Relaxed surfaces of ZnBe3Te4 (I-42m)

Miller indices refer to the conventional cell with roughly a = 5.8 Å, c = 11.5 Å. A slab's termination, or an adsorbate's site, needn't be the most stable one. Unless it was free, the lattice is the bulk crystal's, which may come from another functional.

A (110) slab (9 Be, 12 Te and 3 Zn atoms), relaxed in r2SCAN+rVV10 with the first 8 atoms held:
24
Lattice="7.0328 0 0 -2.3275 6.6365 0 0 0 24.5327" pbc="T T F"
Te 3.569 2.456 11.198
Be 3.516 0 11.301
Be -1.164 3.318 11.301
Te -1.111 5.774 11.405
Be 0 0 13.335
Te -0.1 2.437 13.335
Zn 2.353 3.318 13.335
Te 2.373 5.924 13.335
Te -1.137 5.793 6.943
Te 3.479 2.52 7.157
Be 3.19 0.202 7.723
Be 5.571 3.559 7.723
Be 2.372 3.305 9.205
Zn -2.269 6.595 9.177
Te 0.037 2.578 9.292
Te 2.285 5.749 9.292
Te -1.087 5.757 15.247
Be -1.143 3.305 15.415
Be 1.209 6.621 15.415
Te 3.578 2.449 15.491
Zn 6.708 0.23 16.937
Be 2.028 3.549 16.904
Te -0.074 2.693 17.535
Te 2.14 5.815 17.535

A (102) slab (18 Be, 24 Te and 6 Zn atoms), relaxed in r2SCAN+rVV10:
48
Lattice="5.7525 0 0 0 16.2488 0 0 0 24.5987" pbc="T T F"
Te 1.603 8.135 6.93
Te 1.292 4.19 7.056
Te 1.364 16.092 7.075
Te 1.412 12.139 7.16
Zn 2.537 2.038 7.673
Be 2.555 6.101 7.704
Be 2.573 10.151 7.713
Be 2.554 14.144 7.746
Zn 0.137 8.114 9.112
Be 0.096 4.043 9.191
Be 0.066 12.162 9.21
Te 4.459 14.2 9.175
Be 0.097 16.217 9.166
Te 4.488 1.998 9.344
Te 4.347 5.996 9.279
Te 4.331 10.217 9.29
Te 1.429 0.064 11.248
Te 1.598 4.049 11.168
Be 2.961 1.998 11.299
Be 2.961 6.079 11.306
Te 1.573 8.085 11.331
Be 2.946 10.12 11.332
Te 1.436 12.067 11.276
Zn 2.953 14.193 11.324
Zn 0.077 4.027 13.275
Te 4.312 6.153 13.322
Be 0.07 8.1 13.267
Te 4.45 10.134 13.268
Be 0.085 12.141 13.293
Be 0.084 16.221 13.3
Te 4.306 1.908 13.351
Te 4.474 14.17 13.431
Te 1.455 8.003 15.309
Te 1.47 12.224 15.319
Te 1.612 16.222 15.255
Be 2.973 2.003 15.433
Te 1.582 4.02 15.424
Be 2.942 6.057 15.389
Be 2.972 14.177 15.408
Zn 3.013 10.106 15.486
Be 5.43 4.076 16.852
Be 5.449 8.069 16.886
Be 5.431 12.119 16.894
Zn 5.413 16.182 16.926
Te 4.289 6.081 17.439
Te 4.24 2.128 17.524
Te 4.168 14.03 17.543
Te 4.479 10.085 17.669
